Relaxed structures: Cmcm YGe3(010) on P63/mmc Ru2B3(10-12)

5 cells of YGe3(010) on 2 of Ru2B3(10-12), with [101] along [1-210]; the film is strained by +4.6% and −1.9% in the plane and −0.6% along its normal. The learned potential PET-MAD placed the film on the substrate, for up to three pairs of terminations. DFT then relaxed up to 6 Å on each side of the interface, with the rest of the substrate held and the rest of the film rigid, and the same atoms of each slab alone.

The interface (60 B, 60 Ge, 40 Ru and 20 Y atoms), relaxed in r2SCAN+rVV10:
180
Lattice="-5.814 0 0 -2.907 -13.7178 0 0 0 44.8" pbc="T T F"
B -7.266 -10.653 6.856
B -4.359 -10.653 6.856
Ru -5.813 -9.181 7.105
Ru -2.906 -9.181 7.105
B -5.814 -4.422 7.282
B -2.906 -4.422 7.282
B -4.361 -3.615 7.426
B -1.454 -3.615 7.426
Ru -7.267 -12.739 7.628
Ru -4.36 -12.739 7.628
B -5.812 -11.218 7.644
B -2.905 -11.218 7.644
B -5.808 -7.228 7.924
B -2.901 -7.228 7.924
Ru -4.358 -5.674 8.28
Ru -1.451 -5.674 8.28
Ru -4.358 -1.765 8.544
Ru -1.451 -1.765 8.544
B -5.812 -0.194 8.649
B -2.905 -0.194 8.649
B -5.814 -9.87 9.046
B -2.907 -9.87 9.046
Ru -7.266 -8.248 9.325
Ru -4.359 -8.248 9.325
B -4.359 -3.745 9.308
B -1.452 -3.745 9.308
Ru -5.814 -11.901 9.839
Ru -2.907 -11.901 9.839
B -5.813 -2.709 9.813
B -2.906 -2.709 9.813
B -7.267 -10.29 10.093
B -4.36 -10.29 10.093
B -4.359 -6.335 10.327
B -1.452 -6.335 10.327
Ru -5.814 -4.737 10.627
Ru -2.906 -4.737 10.627
Ru -5.814 -0.799 10.864
Ru -2.907 -0.799 10.864
B -7.268 -12.911 11.114
B -4.361 -12.911 11.114
B -7.268 -8.956 11.372
B -4.361 -8.956 11.372
Ru -5.814 -7.352 11.641
Ru -2.907 -7.352 11.641
B -5.814 -2.823 11.65
B -2.907 -2.823 11.65
B -4.361 -1.791 12.144
B -1.454 -1.791 12.144
Ru -7.268 -10.985 12.164
Ru -4.361 -10.985 12.164
B -5.814 -9.38 12.432
B -2.907 -9.38 12.432
B -5.814 -5.432 12.679
B -2.907 -5.432 12.679
Ru -4.36 -3.82 12.954
Ru -1.453 -3.82 12.955
Ru -7.266 -13.604 13.187
Ru -4.359 -13.605 13.185
B -5.811 -11.997 13.447
B -2.908 -11.996 13.447
B -5.811 -8.028 13.706
B -2.909 -8.028 13.707
Ru -4.36 -6.435 13.976
Ru -1.453 -6.436 13.973
B -4.359 -1.912 13.988
B -1.452 -1.913 13.989
Ru -5.811 -10.057 14.492
Ru -2.909 -10.057 14.493
B -5.814 -0.89 14.482
B -2.904 -0.89 14.482
B -7.266 -8.44 14.775
B -4.361 -8.437 14.786
B -4.36 -4.531 15.032
B -1.452 -4.527 15.03
Ru -5.812 -2.914 15.271
Ru -2.906 -2.913 15.271
Ru -5.809 -12.7 15.5
Ru -2.906 -12.701 15.499
B -7.265 -11.061 15.726
B -4.36 -11.063 15.766
B -7.266 -7.085 16.09
B -4.36 -7.079 16.101
Ru -5.816 -5.506 16.324
Ru -2.904 -5.506 16.324
B -5.813 -0.98 16.325
B -2.902 -0.979 16.325
B -7.265 -13.703 16.84
Ru -7.266 -9.126 16.826
Ru -4.364 -9.112 16.841
B -4.356 -13.679 16.867
B -5.818 -7.499 17.14
B -2.901 -7.502 17.137
B -5.811 -3.662 17.371
B -2.902 -3.659 17.367
Ru -4.357 -2.049 17.578
Ru -1.451 -2.031 17.561
Ru -7.266 -11.769 17.735
Ru -4.354 -11.749 17.784
B -2.902 -10.232 17.941
B -5.814 -10.241 17.956
Ge -5.835 -5.602 18.888
Ge -2.895 -5.601 18.881
Ge -5.799 -8.429 19.187
Ge -2.881 -8.425 19.203
Ge -4.37 -0.078 19.214
Ge -1.434 -0.176 19.252
Ge -5.833 -2.993 19.45
Ge -2.868 -2.989 19.452
Ge -5.874 -11.3 19.76
Ge -2.843 -11.234 19.761
Y -4.346 -7.008 21.498
Y -1.421 -4.311 21.651
Y -4.341 -1.56 21.721
Y -7.246 -9.733 21.821
Y -4.326 -12.536 21.867
Ge -4.344 -9.718 22.64
Ge -7.249 -7.002 22.61
Ge -4.336 -4.327 22.629
Ge -1.426 -1.58 22.645
Ge -7.234 -12.537 22.675
Ge -5.79 -11.15 24.228
Ge -2.883 -8.406 24.228
Ge -5.79 -5.663 24.228
Ge -2.883 -2.919 24.228
Ge -5.79 -0.176 24.228
Y -2.884 -11.151 25.188
Y -5.791 -8.408 25.188
Y -2.884 -5.664 25.188
Y -5.791 -2.921 25.188
Y -2.884 -0.177 25.188
Ge -7.242 -12.518 27.42
Ge -4.335 -9.775 27.42
Ge -7.242 -7.031 27.42
Ge -4.335 -4.288 27.42
Ge -1.428 -1.544 27.42
Ge -4.34 -12.518 27.452
Ge -7.247 -9.775 27.452
Ge -4.34 -7.031 27.452
Ge -1.433 -4.288 27.452
Ge -4.34 -1.544 27.452
Ge -7.241 -12.526 29.887
Ge -4.335 -12.525 29.919
Ge -7.242 -9.781 29.919
Ge -4.334 -9.783 29.887
Ge -7.241 -7.039 29.887
Ge -4.335 -7.038 29.919
Ge -4.334 -4.296 29.887
Ge -1.428 -4.294 29.919
Ge -4.335 -1.551 29.919
Ge -1.427 -1.552 29.887
Y -5.79 -11.152 32.15
Y -2.883 -8.409 32.15
Y -5.79 -5.665 32.15
Y -2.883 -2.922 32.15
Y -5.79 -0.178 32.15
Ge -2.881 -11.151 33.108
Ge -5.788 -8.407 33.108
Ge -2.881 -5.664 33.108
Ge -5.788 -2.92 33.108
Ge -2.881 -0.177 33.108
Ge -4.334 -12.525 34.704
Ge -7.241 -9.781 34.704
Ge -4.334 -7.038 34.704
Ge -1.427 -4.294 34.704
Ge -4.334 -1.55 34.704
Y -7.244 -12.527 35.57
Y -4.337 -9.783 35.57
Y -7.244 -7.04 35.57
Y -4.337 -4.296 35.57
Y -1.43 -1.553 35.57
Ge -5.787 -11.158 38.006
Ge -2.879 -11.15 37.992
Ge -5.786 -8.406 37.992
Ge -2.88 -8.414 38.006
Ge -5.787 -5.671 38.006
Ge -2.879 -5.663 37.992
Ge -5.786 -2.919 37.992
Ge -2.88 -2.927 38.006
Ge -5.787 -0.184 38.006
Ge -2.879 -0.176 37.992

The strained slab of Cmcm YGe3(010) alone (60 Ge and 20 Y atoms), relaxed in r2SCAN+rVV10:
80
Lattice="-5.814 0 0 -2.907 -13.7178 0 0 0 33.6" pbc="T T F"
Ge -2.099 -5.223 7.047
Ge -5.34 -3.114 7.204
Ge -5.646 -8.079 7.341
Ge -2.953 -0.581 7.34
Ge -5.541 -5.567 8.096
Ge -3.055 -3.171 8.254
Ge -1.873 -7.214 8.625
Ge -0.973 -1.46 8.62
Ge -7.2 -12.607 8.71
Ge -4.276 -9.747 8.694
Y -4.27 -12.529 9.986
Y -7.202 -9.833 10.014
Y -4.34 -7.077 10.271
Y -1.334 -4.325 10.284
Y -4.26 -1.563 10.287
Ge -4.258 -4.325 11.113
Ge -7.192 -12.523 11.216
Ge -4.288 -9.823 11.211
Ge -7.176 -7.112 11.195
Ge -1.397 -1.515 11.207
Ge -5.728 -11.183 12.733
Ge -2.821 -8.439 12.733
Ge -5.728 -5.696 12.733
Ge -2.821 -2.952 12.733
Ge -5.728 -0.209 12.733
Y -2.822 -11.184 13.693
Y -5.729 -8.441 13.693
Y -2.822 -5.697 13.693
Y -5.729 -2.954 13.693
Y -2.822 -0.21 13.693
Ge -7.18 -12.551 15.925
Ge -4.273 -9.808 15.925
Ge -7.18 -7.064 15.925
Ge -4.273 -4.321 15.925
Ge -1.366 -1.577 15.925
Ge -4.278 -12.551 15.957
Ge -7.185 -9.808 15.957
Ge -4.278 -7.064 15.957
Ge -1.371 -4.321 15.957
Ge -4.278 -1.577 15.957
Ge -7.18 -12.559 18.392
Ge -4.273 -12.558 18.424
Ge -7.18 -9.814 18.424
Ge -4.272 -9.816 18.392
Ge -7.179 -7.072 18.392
Ge -4.273 -7.071 18.424
Ge -4.272 -4.329 18.392
Ge -1.366 -4.327 18.424
Ge -4.273 -1.584 18.424
Ge -1.365 -1.585 18.392
Y -5.728 -11.185 20.655
Y -2.821 -8.442 20.655
Y -5.728 -5.698 20.655
Y -2.821 -2.955 20.655
Y -5.728 -0.211 20.655
Ge -2.82 -11.184 21.613
Ge -5.726 -8.44 21.613
Ge -2.82 -5.697 21.613
Ge -5.726 -2.953 21.613
Ge -2.82 -0.21 21.613
Ge -4.272 -12.558 23.209
Ge -7.179 -9.814 23.209
Ge -4.272 -7.071 23.209
Ge -1.365 -4.327 23.209
Ge -4.272 -1.583 23.209
Y -7.182 -12.56 24.075
Y -4.275 -9.816 24.075
Y -7.182 -7.073 24.075
Y -4.275 -4.329 24.075
Y -1.368 -1.586 24.075
Ge -5.725 -11.191 26.511
Ge -2.817 -11.183 26.497
Ge -5.724 -8.439 26.497
Ge -2.818 -8.447 26.511
Ge -5.725 -5.704 26.511
Ge -2.817 -5.696 26.497
Ge -5.724 -2.952 26.497
Ge -2.818 -2.96 26.511
Ge -5.725 -0.217 26.511
Ge -2.817 -0.209 26.497

The interface (60 B, 60 Ge, 40 Ru and 20 Y atoms), relaxed in r2SCAN+rVV10:
180
Lattice="-5.814 0 0 -2.907 -13.7178 0 0 0 44.8" pbc="T T F"
B -7.267 -7.941 6.807
B -4.36 -7.941 6.807
Ru -5.813 -6.54 6.95
Ru -2.906 -6.54 6.95
Ru -5.815 -2.491 7.192
Ru -2.908 -2.491 7.192
B -4.368 -0.899 7.296
B -1.461 -0.899 7.296
B -7.266 -10.815 7.639
B -4.359 -10.815 7.639
Ru -5.812 -9.266 7.825
Ru -2.905 -9.266 7.825
B -5.814 -4.588 7.805
B -2.908 -4.588 7.805
B -4.361 -3.619 8.291
B -1.454 -3.619 8.291
Ru -7.264 -12.858 8.366
Ru -4.357 -12.858 8.366
B -5.811 -11.303 8.501
B -2.905 -11.303 8.501
B -5.812 -7.267 8.838
B -2.905 -7.267 8.838
Ru -4.361 -5.62 9.17
Ru -1.454 -5.62 9.17
Ru -4.362 -1.707 9.422
Ru -1.455 -1.707 9.422
B -5.814 -0.068 9.66
B -2.907 -0.068 9.66
B -5.814 -9.89 9.869
B -2.908 -9.89 9.869
Ru -7.267 -8.277 10.168
Ru -4.36 -8.277 10.168
B -4.361 -3.736 10.172
B -1.454 -3.736 10.172
Ru -5.813 -11.891 10.714
Ru -2.906 -11.891 10.714
B -5.815 -2.715 10.676
B -2.908 -2.715 10.676
B -7.267 -10.298 10.951
B -4.36 -10.298 10.951
B -4.359 -6.362 11.206
B -1.452 -6.362 11.206
Ru -5.814 -4.74 11.479
Ru -2.907 -4.74 11.479
Ru -5.815 -0.802 11.726
Ru -2.908 -0.802 11.726
B -7.268 -12.906 11.986
B -4.361 -12.906 11.986
B -7.268 -8.958 12.233
B -4.361 -8.958 12.233
Ru -5.814 -7.353 12.502
Ru -2.907 -7.353 12.502
B -5.814 -2.829 12.521
B -2.907 -2.829 12.521
Ru -7.268 -10.993 13.033
B -4.361 -1.793 13.022
B -1.454 -1.787 13.019
Ru -4.362 -10.983 13.051
B -5.819 -9.393 13.3
B -2.901 -9.393 13.298
B -5.813 -5.425 13.535
B -2.901 -5.427 13.536
Ru -4.359 -3.824 13.797
Ru -1.454 -3.828 13.782
Ru -7.273 -13.603 14.064
Ru -4.364 -13.584 14.091
B -5.83 -12.01 14.401
B -2.897 -12.01 14.399
B -5.818 -8.056 14.549
B -2.893 -8.053 14.549
Ru -4.355 -6.449 14.779
Ru -1.446 -6.441 14.807
B -1.457 -1.884 14.835
B -4.366 -1.892 14.86
Ru -5.824 -10.085 15.366
Ru -2.888 -10.087 15.359
B -5.822 -0.861 15.412
B -2.912 -0.854 15.403
B -4.356 -8.477 15.551
B -7.266 -8.45 15.62
B -4.348 -4.462 15.915
B -1.448 -4.531 15.925
Ru -5.831 -2.904 16.084
Ru -2.894 -2.893 16.086
Ru -5.869 -12.695 16.475
Ru -2.871 -12.698 16.471
B -7.27 -11.054 16.741
B -4.347 -7.14 16.837
B -4.354 -11.27 16.856
B -7.263 -7.062 16.925
Ru -2.927 -5.555 17.101
Ru -5.767 -5.548 17.094
B -5.819 -1.068 17.242
B -2.934 -1.056 17.22
Ru -4.336 -9.184 17.502
Ru -7.248 -9.07 17.665
B -1.486 -2.046 17.654
B -5.773 -7.622 17.763
B -2.936 -7.62 17.809
B -4.386 -0.217 17.89
Y -4.362 -2.875 18.697
Y -1.495 -0.031 19.122
Y -7.429 -11.398 19.338
Ge -4.265 -5.694 19.367
Y -1.392 -5.939 19.556
Ge -1.447 -2.988 19.921
Y -4.534 -8.439 20.044
Ge -4.374 -0.348 20.21
Ge -4.468 -11.219 20.388
Ge -7.435 -8.653 20.448
Ge -3.15 -4.348 21.356
Ge -5.963 -1.684 21.59
Ge -5.936 -12.707 21.855
Ge -3.035 -9.986 22.094
Ge -6.066 -7.176 22.099
Y -5.963 -4.368 22.749
Y -3.042 -1.745 22.719
Y -3.027 -12.749 22.798
Y -3.054 -7.105 22.844
Y -5.976 -9.986 22.874
Ge -7.42 -11.309 25.049
Ge -4.508 -11.309 25.017
Ge -7.415 -8.565 25.017
Ge -4.513 -8.565 25.049
Ge -4.508 -5.822 25.017
Ge -1.606 -5.822 25.049
Ge -4.513 -3.078 25.049
Ge -1.601 -3.078 25.017
Ge -4.508 -0.335 25.017
Ge -1.606 -0.335 25.049
Ge -7.415 -11.315 27.515
Ge -4.507 -11.317 27.484
Ge -7.414 -8.573 27.484
Ge -4.508 -8.572 27.515
Ge -4.507 -5.83 27.484
Ge -1.601 -5.828 27.515
Ge -4.508 -3.085 27.515
Ge -1.6 -3.086 27.484
Ge -4.507 -0.343 27.484
Ge -1.601 -0.341 27.515
Y -5.963 -12.686 29.747
Y -3.056 -9.943 29.747
Y -5.963 -7.199 29.747
Y -3.056 -4.455 29.747
Y -5.963 -1.712 29.747
Ge -3.054 -12.685 30.705
Ge -5.961 -9.941 30.705
Ge -3.054 -7.198 30.705
Ge -5.961 -4.454 30.705
Ge -3.054 -1.711 30.705
Ge -7.416 -11.312 32.283
Ge -4.509 -8.568 32.283
Ge -1.602 -5.825 32.283
Ge -4.509 -3.081 32.283
Ge -1.602 -0.338 32.283
Y -4.51 -11.313 33.243
Y -7.417 -8.57 33.243
Y -4.51 -5.826 33.243
Y -1.603 -3.083 33.243
Y -4.51 -0.339 33.243
Ge -5.815 -12.792 35.527
Ge -3.215 -12.792 35.495
Ge -6.122 -10.048 35.495
Ge -2.908 -10.048 35.527
Ge -5.815 -7.305 35.527
Ge -3.215 -7.304 35.495
Ge -6.122 -4.561 35.495
Ge -2.908 -4.561 35.527
Ge -5.815 -1.818 35.527
Ge -3.215 -1.817 35.495
Ge -6.071 -12.732 37.998
Ge -2.881 -12.732 37.966
Ge -5.788 -9.989 37.966
Ge -3.164 -9.989 37.998
Ge -6.071 -7.245 37.998
Ge -2.881 -7.245 37.966
Ge -5.788 -4.502 37.966
Ge -3.164 -4.502 37.998
Ge -6.071 -1.758 37.998
Ge -2.881 -1.758 37.966

The strained slab of Cmcm YGe3(010) alone (60 Ge and 20 Y atoms), relaxed in r2SCAN+rVV10:
80
Lattice="-5.814 0 0 -2.907 -13.7178 0 0 0 33.6" pbc="T T F"
Ge -4.446 -5.787 6.906
Y -1.526 -5.808 8.064
Y -7.392 -11.333 8.227
Y -4.514 -8.4 8.206
Y -4.433 -3.218 8.233
Y -1.5 -0.434 8.274
Ge -4.492 -11.307 8.749
Ge -4.407 -0.38 8.744
Ge -7.444 -8.588 8.781
Ge -1.534 -3.152 9.069
Ge -4.363 -5.753 9.426
Ge -5.915 -12.717 10.447
Ge -3.068 -9.967 10.43
Ge -6.121 -7.231 10.5
Ge -5.805 -1.754 10.504
Y -3.014 -12.719 11.455
Y -5.971 -9.959 11.454
Y -3.101 -7.26 11.514
Y -5.978 -4.479 11.509
Y -2.943 -1.759 11.462
Ge -7.408 -11.35 13.706
Ge -4.496 -11.35 13.674
Ge -7.403 -8.607 13.674
Ge -4.501 -8.607 13.706
Ge -4.496 -5.863 13.674
Ge -1.594 -5.863 13.706
Ge -4.501 -3.12 13.706
Ge -1.589 -3.12 13.674
Ge -4.496 -0.376 13.674
Ge -1.594 -0.376 13.706
Ge -4.495 -11.358 16.141
Ge -7.402 -8.615 16.141
Ge -4.495 -5.871 16.141
Ge -1.588 -3.128 16.141
Ge -4.495 -0.384 16.141
Ge -7.403 -11.357 16.173
Ge -4.496 -8.613 16.173
Ge -1.589 -5.87 16.173
Ge -4.496 -3.126 16.173
Ge -1.589 -0.383 16.173
Y -5.95 -12.728 18.405
Y -3.043 -9.984 18.405
Y -5.95 -7.241 18.405
Y -3.043 -4.497 18.405
Y -5.95 -1.754 18.405
Ge -3.042 -12.726 19.362
Ge -5.949 -9.983 19.362
Ge -3.042 -7.239 19.362
Ge -5.949 -4.496 19.362
Ge -3.042 -1.752 19.362
Ge -7.404 -11.354 20.941
Ge -4.497 -8.61 20.941
Ge -1.59 -5.866 20.941
Ge -4.497 -3.123 20.941
Ge -1.59 -0.379 20.941
Y -4.498 -11.355 21.901
Y -7.405 -8.612 21.901
Y -4.498 -5.868 21.901
Y -1.591 -3.124 21.901
Y -4.498 -0.381 21.901
Ge -5.802 -12.834 24.185
Ge -3.202 -12.833 24.153
Ge -6.109 -10.09 24.153
Ge -2.895 -10.09 24.185
Ge -5.802 -7.346 24.185
Ge -3.202 -7.346 24.153
Ge -6.109 -4.603 24.153
Ge -2.895 -4.603 24.185
Ge -5.802 -1.859 24.185
Ge -3.202 -1.859 24.153
Ge -2.868 -12.774 26.623
Ge -5.775 -10.031 26.623
Ge -2.868 -7.287 26.623
Ge -5.775 -4.543 26.623
Ge -2.868 -1.8 26.623
Ge -6.058 -12.774 26.655
Ge -3.151 -10.031 26.655
Ge -6.058 -7.287 26.655
Ge -3.151 -4.543 26.655
Ge -6.058 -1.8 26.655

The interface (60 B, 60 Ge, 40 Ru and 20 Y atoms), relaxed in r2SCAN+rVV10:
180
Lattice="-5.814 0 0 -2.907 -13.7178 0 0 0 44.8" pbc="T T F"
B -7.267 -7.941 6.864
B -4.36 -7.941 6.864
Ru -5.813 -6.54 7.007
Ru -2.906 -6.54 7.007
Ru -5.815 -2.491 7.248
Ru -2.908 -2.491 7.248
B -4.368 -0.899 7.352
B -1.461 -0.899 7.352
B -7.266 -10.815 7.695
B -4.359 -10.815 7.695
Ru -5.812 -9.266 7.881
Ru -2.905 -9.266 7.881
B -5.814 -4.588 7.861
B -2.908 -4.588 7.861
B -4.361 -3.619 8.348
B -1.454 -3.619 8.348
Ru -7.264 -12.858 8.423
Ru -4.357 -12.858 8.423
B -5.811 -11.303 8.558
B -2.905 -11.303 8.558
B -5.812 -7.267 8.894
B -2.905 -7.267 8.894
Ru -4.361 -5.62 9.227
Ru -1.454 -5.62 9.227
Ru -4.362 -1.707 9.479
Ru -1.455 -1.707 9.479
B -5.814 -0.068 9.717
B -2.907 -0.068 9.717
B -5.814 -9.89 9.925
B -2.908 -9.89 9.925
Ru -7.267 -8.277 10.225
Ru -4.36 -8.277 10.225
B -4.361 -3.736 10.228
B -1.454 -3.736 10.228
B -5.815 -2.715 10.733
B -2.908 -2.715 10.733
Ru -5.813 -11.891 10.771
Ru -2.906 -11.891 10.771
B -7.267 -10.298 11.007
B -4.36 -10.298 11.007
B -4.359 -6.362 11.262
B -1.452 -6.362 11.262
Ru -5.814 -4.74 11.536
Ru -2.907 -4.74 11.536
Ru -5.815 -0.802 11.782
Ru -2.908 -0.802 11.782
B -7.268 -12.906 12.043
B -4.361 -12.906 12.043
B -7.268 -8.958 12.289
B -4.361 -8.958 12.289
Ru -5.814 -7.353 12.558
Ru -2.907 -7.353 12.558
B -5.814 -2.829 12.577
B -2.907 -2.829 12.577
Ru -7.267 -10.992 13.082
Ru -4.36 -10.989 13.085
B -4.361 -1.797 13.081
B -1.454 -1.798 13.082
B -5.816 -9.385 13.344
B -2.905 -9.385 13.344
B -5.816 -5.429 13.596
B -2.906 -5.429 13.597
Ru -4.361 -3.823 13.855
Ru -1.454 -3.825 13.858
Ru -7.268 -13.61 14.129
Ru -4.361 -13.611 14.129
B -5.816 -11.995 14.401
B -2.906 -11.995 14.399
B -5.819 -8.043 14.611
B -2.903 -8.042 14.611
Ru -4.362 -6.441 14.856
Ru -1.454 -6.442 14.868
B -4.362 -1.919 14.942
B -1.455 -1.92 14.941
Ru -5.818 -10.074 15.39
Ru -2.902 -10.073 15.391
B -5.816 -0.889 15.449
B -2.907 -0.89 15.451
B -4.361 -8.456 15.639
B -7.268 -8.46 15.67
B -4.364 -4.505 15.939
B -1.454 -4.513 15.955
Ru -5.815 -2.909 16.198
Ru -2.911 -2.911 16.196
Ru -5.811 -12.653 16.469
Ru -2.911 -12.654 16.466
B -7.268 -11.111 16.733
B -4.36 -11.112 16.707
B -4.361 -7.131 16.934
B -7.268 -7.117 16.953
Ru -5.805 -5.544 17.164
Ru -2.919 -5.545 17.159
B -5.804 -1.015 17.304
B -2.922 -1.015 17.304
Ru -7.267 -9.187 17.718
Ru -4.359 -9.192 17.66
B -4.361 -0.174 17.742
B -1.457 -0.241 17.741
B -5.818 -7.539 17.95
B -2.902 -7.539 17.953
Ge -5.761 -11.251 18.741
Ge -2.958 -11.257 18.735
Ge -5.853 -3.32 18.723
Ge -2.878 -3.339 18.723
Ge -5.716 -0.557 19.376
Ge -2.991 -0.581 19.377
Ge -5.678 -5.959 19.624
Ge -3.024 -5.959 19.62
Ge -5.751 -8.626 19.732
Ge -2.975 -8.629 19.732
Y -4.351 -12.805 21.485
Y -4.369 -1.922 21.621
Y -7.255 -10.125 21.705
Y -1.465 -4.595 21.675
Y -4.367 -7.32 21.914
Ge -7.261 -12.869 22.571
Ge -4.352 -10.146 22.619
Ge -7.269 -7.352 22.643
Ge -4.371 -4.572 22.636
Ge -1.456 -1.833 22.576
Ge -5.814 -11.469 24.198
Ge -2.908 -8.726 24.198
Ge -5.814 -5.982 24.198
Ge -2.908 -3.239 24.198
Ge -5.814 -0.495 24.198
Y -2.908 -11.471 25.159
Y -5.815 -8.728 25.159
Y -2.908 -5.984 25.159
Y -5.815 -3.24 25.159
Y -2.908 -0.497 25.159
Ge -7.267 -12.838 27.39
Ge -4.365 -12.838 27.423
Ge -7.272 -10.095 27.423
Ge -4.36 -10.095 27.39
Ge -7.267 -7.351 27.39
Ge -4.365 -7.351 27.423
Ge -4.36 -4.607 27.39
Ge -1.458 -4.607 27.423
Ge -4.365 -1.864 27.423
Ge -1.453 -1.864 27.39
Ge -7.266 -12.846 29.858
Ge -4.36 -12.845 29.889
Ge -7.267 -10.101 29.889
Ge -4.359 -10.103 29.858
Ge -7.266 -7.359 29.858
Ge -4.36 -7.358 29.889
Ge -4.359 -4.615 29.858
Ge -1.453 -4.614 29.889
Ge -4.36 -1.871 29.889
Ge -1.452 -1.872 29.858
Y -5.815 -11.472 32.121
Y -2.908 -8.729 32.121
Y -5.815 -5.985 32.121
Y -2.908 -3.241 32.121
Y -5.815 -0.498 32.121
Ge -2.906 -11.471 33.078
Ge -5.813 -8.727 33.078
Ge -2.906 -5.984 33.078
Ge -5.813 -3.24 33.078
Ge -2.906 -0.496 33.078
Ge -4.359 -12.844 34.674
Ge -7.266 -10.101 34.674
Ge -4.359 -7.357 34.674
Ge -1.452 -4.614 34.674
Ge -4.359 -1.87 34.674
Y -7.268 -12.847 35.54
Y -4.361 -10.103 35.54
Y -7.268 -7.359 35.54
Y -4.361 -4.616 35.54
Y -1.454 -1.872 35.54
Ge -5.812 -11.478 37.977
Ge -2.903 -11.469 37.963
Ge -5.81 -8.726 37.963
Ge -2.905 -8.734 37.977
Ge -5.812 -5.991 37.977
Ge -2.903 -5.982 37.963
Ge -5.81 -3.239 37.963
Ge -2.905 -3.247 37.977
Ge -5.812 -0.503 37.977
Ge -2.903 -0.495 37.963
